Relaxed structures from a DFT study of a free-standing (110) film of 8 cation layers cut from monoclinic (P21/c) Hf0.5Zr0.5O2; Hf and Zr in alternate planes, 1×2 cell, bare

They can include metastable forms, forms that only their symmetry keeps from distorting, and reference structures, such as a clean host or a free molecule. Many lattices were held, and may come from another functional. Learned potentials proposed many of the starting structures, and made any amorphous part.

A film (16 Hf, 64 O and 16 Zr atoms), relaxed in r2SCAN+rVV10:
96
Lattice="5.2694 0 0 -1.6344 14.4983 0 0 0 27" pbc="T T F"
O 3.299 2.079 7.014
O 2.482 9.328 7.014
O 0.528 1.989 7.066
O -0.289 9.238 7.066
O 2.194 6.351 7.158
O 1.377 13.6 7.158
Zr 4.626 3.691 7.371
O -0.491 5.784 7.368
Zr 3.809 10.94 7.371
O -1.308 13.033 7.368
Hf 4.525 0.354 7.53
Hf 3.708 7.603 7.53
O 1.028 4.006 8.491
O 0.211 11.255 8.491
Zr 1.978 2.182 8.63
Zr 1.161 9.431 8.63
Hf 1.15 6.03 8.788
Hf 0.333 13.279 8.788
O 3.654 3.55 9.037
O 2.837 10.799 9.037
O 0.706 0.455 9.105
O -0.111 7.704 9.105
O 3.358 0.536 9.22
O 2.541 7.786 9.22
O 2.35 5.582 10.543
O 1.533 12.831 10.543
O -0.291 5.498 10.625
O -1.109 12.747 10.625
O 1.986 2.631 10.719
O 1.169 9.88 10.719
Zr 4.603 0.022 10.882
Zr 3.786 7.271 10.882
Hf 3.688 3.865 11.072
Hf 2.871 11.114 11.072
O 4.62 2.059 11.29
O 3.803 9.308 11.29
O 1.09 0.315 12.045
O 0.273 7.564 12.045
Zr 1.121 5.732 12.321
Zr 0.304 12.982 12.321
Hf 1.068 2.312 12.498
Hf 0.251 9.561 12.498
O 2.906 6.913 12.668
O 2.089 14.162 12.668
O 2.47 4.007 12.804
O -0.159 4.063 12.757
O -0.977 11.312 12.757
O 1.653 11.256 12.804
O 2.348 1.827 14.175
O 4.976 1.774 14.217
O 4.159 9.023 14.217
O 1.531 9.076 14.175
O 1.118 6.185 14.351
O 0.3 13.434 14.351
Zr 3.745 3.55 14.493
Zr 2.927 10.8 14.493
Hf 3.689 0.123 14.677
Hf 2.871 7.372 14.677
O 3.75 5.559 14.953
O 2.932 12.808 14.953
O 0.226 3.819 15.686
O -0.591 11.068 15.686
Zr 1.121 1.992 15.913
Zr 0.304 9.241 15.913
Hf 0.21 5.836 16.12
Hf -0.607 13.085 16.12
O 2.857 3.224 16.292
O 2.04 10.473 16.292
O 2.465 0.249 16.442
O 5.106 0.344 16.357
O 1.647 7.499 16.442
O 4.289 7.593 16.357
O 1.455 5.298 17.771
O 0.638 12.547 17.771
O 4.115 5.385 17.886
O 3.297 12.634 17.886
O 1.175 2.322 17.955
O 0.358 9.571 17.955
Zr 2.847 7.074 18.199
Zr 2.03 14.323 18.199
Hf 2.826 3.677 18.363
Hf 2.009 10.926 18.363
O 3.789 1.866 18.487
O 2.972 9.115 18.487
Zr 0.293 5.497 19.498
Zr -0.524 12.747 19.498
O 0.086 0.12 19.642
Hf 0.176 2.183 19.597
O -0.731 7.369 19.642
Hf -0.642 9.432 19.597
O 4.269 3.854 19.925
O 1.859 6.701 19.856
O 3.452 11.103 19.925
O 1.042 13.951 19.856
O 1.518 3.744 19.986
O 0.7 10.993 19.986
